Relaxed surfaces of AcTlAg2Cd8 (I41/amd)

Miller indices refer to the conventional cell with roughly a = 11.9 Å, c = 7.6 Å. A slab's termination, or an adsorbate's site, needn't be the most stable one. Unless it was free, the lattice is the bulk crystal's, which may come from another functional.

A (210) slab (8 Ac, 16 Ag, 64 Cd and 8 Tl atoms), relaxed in RPBE with the first 42 atoms held:
96
Lattice="7.7986 0 0 0 27.5819 0 0 0 26.6135" pbc="T T F"
Cd 1.402 4.357 11.748
Cd 2.497 18.148 11.748
Cd 6.396 11.208 11.835
Cd 5.301 24.999 11.835
Cd 4.447 13.589 11.862
Cd 7.251 27.38 11.862
Ag 1.95 1.379 12.037
Ac 0.975 8.275 12.037
Tl 4.874 8.275 12.037
Ag 1.95 15.17 12.037
Ac 2.924 22.066 12.037
Tl 6.824 22.066 12.037
Cd 4.447 2.961 12.213
Cd 6.396 5.341 12.24
Cd 7.251 16.752 12.213
Cd 5.301 19.132 12.24
Cd 1.402 12.193 12.327
Cd 2.497 25.984 12.327
Cd 7.251 2.469 13.197
Cd 4.447 16.259 13.197
Ag 3.899 11.033 13.416
Ag 0 24.824 13.416
Cd 3.352 5.806 13.636
Cd 0.548 19.597 13.636
Cd 6.396 9.873 14.506
Cd 5.301 23.664 14.506
Cd 2.497 2.934 14.593
Cd 0.548 5.314 14.62
Cd 1.402 16.725 14.593
Cd 3.352 19.105 14.62
Tl 0.975 0 14.795
Ac 4.874 0 14.795
Ag 5.849 6.895 14.795
Tl 2.924 13.791 14.795
Ac 6.824 13.791 14.795
Ag 5.849 20.686 14.795
Cd 3.352 8.477 14.971
Cd 1.402 10.857 14.998
Cd 0.548 22.268 14.971
Cd 2.497 24.648 14.998
Cd 5.301 3.918 15.085
Cd 6.396 17.709 15.085
Ag 4.419 0.546 8.217
Ag 7.279 14.337 8.217
Cd 0.6 8.668 8.568
Cd 3.299 22.459 8.568
Tl 2.855 2.955 8.691
Tl 1.044 16.746 8.691
Cd 5.093 12.603 8.822
Cd 6.605 26.394 8.822
Cd 1.21 5.635 9.049
Cd 0.277 11.573 9.008
Cd 2.689 19.425 9.049
Cd 3.622 25.364 9.008
Cd 3.473 7.823 9.115
Cd 0.427 21.614 9.115
Cd 6.205 6.544 9.249
Cd 5.493 20.335 9.249
Cd 1.531 0.047 9.343
Ag 5.796 9.68 9.343
Cd 2.369 13.838 9.343
Ag 5.902 23.471 9.343
Ac 6.821 2.724 9.619
Ac 4.877 16.515 9.619
Cd 3.085 10.721 10.102
Cd 0.814 24.512 10.102
Ag 3.928 5.25 10.496
Ag 7.769 19.041 10.496
Cd 4.446 0.289 11.06
Cd 7.252 14.08 11.06
Cd 0.488 7.922 16.144
Cd 3.411 21.712 16.144
Ag 0.057 3.045 16.365
Ag 3.843 16.836 16.365
Cd 4.657 11.399 16.744
Cd 7.041 25.19 16.744
Ac 2.984 5.519 17.149
Ac 0.915 19.31 17.149
Cd 5.341 8.296 17.474
Ag 1.935 12.432 17.49
Cd 6.357 22.087 17.474
Ag 1.964 26.223 17.49
Cd 2.382 1.763 17.579
Cd 1.517 15.554 17.579
Cd 7.456 10.513 17.691
Cd 4.242 24.304 17.691
Cd 7.437 0.495 17.763
Cd 5.199 2.721 17.824
Cd 4.261 14.286 17.763
Cd 6.499 16.512 17.824
Cd 2.544 9.457 17.864
Cd 1.356 23.248 17.864
Tl 6.92 5.554 18.028
Tl 4.777 19.345 18.028
Cd 7.127 13.433 18.265
Cd 4.57 27.224 18.265

A (210) slab (8 Ac, 16 Ag, 64 Cd and 8 Tl atoms), relaxed in RPBE with the first 48 atoms held:
96
Lattice="7.7986 0 0 0 27.5819 0 0 0 26.6135" pbc="T T F"
Ag 4.419 0.546 6.967
Ag 7.279 14.337 6.967
Cd 0.6 8.668 7.318
Cd 3.299 22.459 7.318
Tl 2.855 2.955 7.441
Tl 1.044 16.746 7.441
Cd 5.093 12.603 7.572
Cd 6.605 26.394 7.572
Cd 1.21 5.635 7.799
Cd 0.277 11.573 7.758
Cd 2.689 19.425 7.799
Cd 3.622 25.364 7.758
Cd 3.473 7.823 7.865
Cd 0.427 21.614 7.865
Cd 6.205 6.544 7.999
Cd 5.493 20.335 7.999
Cd 1.531 0.047 8.093
Ag 5.796 9.68 8.093
Cd 2.369 13.838 8.093
Ag 5.902 23.471 8.093
Ac 6.821 2.724 8.369
Ac 4.877 16.515 8.369
Cd 3.085 10.721 8.852
Cd 0.814 24.512 8.852
Ag 3.928 5.25 9.246
Ag 7.769 19.041 9.246
Cd 4.446 0.289 9.81
Cd 7.252 14.08 9.81
Cd 1.402 4.357 10.498
Cd 2.497 18.148 10.498
Cd 6.396 11.208 10.585
Cd 4.447 13.589 10.612
Cd 5.301 24.999 10.585
Cd 7.251 27.38 10.612
Ag 1.95 1.379 10.787
Ac 0.975 8.275 10.787
Tl 4.874 8.275 10.787
Ag 1.95 15.17 10.787
Ac 2.924 22.066 10.787
Tl 6.824 22.066 10.787
Cd 4.447 2.961 10.963
Cd 6.396 5.341 10.99
Cd 7.251 16.752 10.963
Cd 5.301 19.132 10.99
Cd 1.402 12.193 11.077
Cd 2.497 25.984 11.077
Cd 7.251 2.469 11.947
Cd 4.447 16.259 11.947
Cd 3.371 5.804 12.253
Ag 3.932 11.158 12.274
Cd 0.528 19.594 12.253
Ag 7.766 24.949 12.274
Ac 6.747 13.757 13.322
Ac 4.951 27.548 13.322
Cd 2.57 2.931 13.432
Cd 0.529 5.422 13.362
Cd 6.334 9.9 13.386
Cd 1.33 16.722 13.432
Cd 3.37 19.213 13.362
Cd 5.364 23.691 13.386
Tl 1.102 0.085 13.593
Ag 5.805 6.878 13.632
Cd 3.335 8.531 13.638
Tl 2.797 13.876 13.593
Ag 5.893 20.669 13.632
Cd 0.564 22.322 13.638
Cd 1.35 10.823 13.699
Cd 2.549 24.614 13.699
Cd 5.438 3.942 13.846
Cd 6.26 17.733 13.846
Cd 0.489 7.969 14.916
Cd 3.41 21.76 14.916
Ag 0.184 3.189 15.216
Ag 3.715 16.98 15.216
Cd 4.662 11.489 15.539
Cd 7.036 25.28 15.539
Ac 3.035 5.573 15.831
Ac 0.864 19.364 15.831
Cd 5.332 8.354 16.247
Ag 1.923 12.448 16.235
Cd 6.366 22.145 16.247
Ag 1.977 26.239 16.235
Cd 7.483 0.58 16.492
Cd 2.44 1.831 16.457
Cd 7.472 10.537 16.511
Cd 4.215 14.371 16.492
Cd 1.459 15.622 16.457
Cd 4.225 24.328 16.511
Cd 5.255 2.759 16.569
Cd 2.566 9.492 16.584
Cd 6.443 16.55 16.569
Cd 1.333 23.283 16.584
Tl 6.938 5.638 16.834
Tl 4.76 19.429 16.834
Cd 7.085 13.475 16.858
Cd 4.613 27.266 16.858

A (210) slab with CO added as an adsorbate (8 Ac, 16 Ag, 1 C, 64 Cd, 1 O and 8 Tl atoms), relaxed in RPBE with the first 48 atoms held:
98
Lattice="7.7986 0 0 0 27.5819 0 0 0 26.6135" pbc="T T F"
Ag 4.419 0.546 6.967
Ag 7.279 14.337 6.967
Cd 0.6 8.668 7.318
Cd 3.299 22.459 7.318
Tl 2.855 2.955 7.441
Tl 1.044 16.746 7.441
Cd 5.093 12.603 7.572
Cd 6.605 26.394 7.572
Cd 1.21 5.635 7.799
Cd 0.277 11.573 7.758
Cd 2.689 19.425 7.799
Cd 3.622 25.364 7.758
Cd 3.473 7.823 7.865
Cd 0.427 21.614 7.865
Cd 6.205 6.544 7.999
Cd 5.493 20.335 7.999
Cd 1.531 0.047 8.093
Ag 5.796 9.68 8.093
Cd 2.369 13.838 8.093
Ag 5.902 23.471 8.093
Ac 6.821 2.724 8.369
Ac 4.877 16.515 8.369
Cd 3.085 10.721 8.852
Cd 0.814 24.512 8.852
Ag 3.928 5.25 9.246
Ag 7.769 19.041 9.246
Cd 4.446 0.289 9.81
Cd 7.252 14.08 9.81
Cd 1.402 4.357 10.498
Cd 2.497 18.148 10.498
Cd 6.396 11.208 10.585
Cd 4.447 13.589 10.612
Cd 5.301 24.999 10.585
Cd 7.251 27.38 10.612
Ag 1.95 1.379 10.787
Ac 0.975 8.275 10.787
Tl 4.874 8.275 10.787
Ag 1.95 15.17 10.787
Ac 2.924 22.066 10.787
Tl 6.824 22.066 10.787
Cd 4.447 2.961 10.963
Cd 6.396 5.341 10.99
Cd 7.251 16.752 10.963
Cd 5.301 19.132 10.99
Cd 1.402 12.193 11.077
Cd 2.497 25.984 11.077
Cd 7.251 2.469 11.947
Cd 4.447 16.259 11.947
Ag 3.911 11.118 12.222
Ag 7.791 24.899 12.209
Cd 3.378 5.808 12.254
Cd 0.526 19.59 12.256
Ac 6.769 13.758 13.315
Ac 4.925 27.55 13.318
Cd 2.543 2.95 13.404
Cd 0.53 5.463 13.353
Cd 6.309 9.915 13.388
Cd 1.358 16.734 13.411
Cd 3.376 19.247 13.364
Cd 5.387 23.699 13.385
Tl 1.068 0.066 13.569
Tl 2.816 13.862 13.577
Cd 0.582 22.316 13.642
Ag 5.786 6.884 13.661
Cd 3.321 8.525 13.65
Cd 1.336 10.812 13.675
Ag 5.912 20.667 13.655
Cd 2.563 24.594 13.671
Cd 5.449 3.948 13.832
Cd 6.248 17.725 13.844
Cd 0.475 7.986 14.949
Cd 3.433 21.768 14.97
Ag 0.207 3.243 15.24
Ag 3.687 17.048 15.268
Cd 4.632 11.503 15.483
Cd 7.062 25.297 15.481
Ac 0.862 19.377 15.835
Ac 3.062 5.573 15.933
Cd 5.319 8.388 16.244
Ag 1.894 12.476 16.191
Cd 6.392 22.183 16.224
Ag 2.012 26.267 16.174
Cd 7.486 0.61 16.45
Cd 2.479 1.808 16.377
Cd 4.215 14.401 16.444
Cd 1.424 15.622 16.409
Cd 7.458 10.562 16.479
Cd 4.243 24.346 16.486
Cd 5.286 2.785 16.574
Cd 2.554 9.536 16.57
Cd 6.417 16.59 16.602
Cd 1.35 23.333 16.555
Tl 6.948 5.681 16.88
Cd 7.065 13.492 16.869
Tl 4.784 19.472 16.884
Cd 4.641 27.268 16.872
C 3.753 5.148 18.573
O 3.947 5.026 19.706
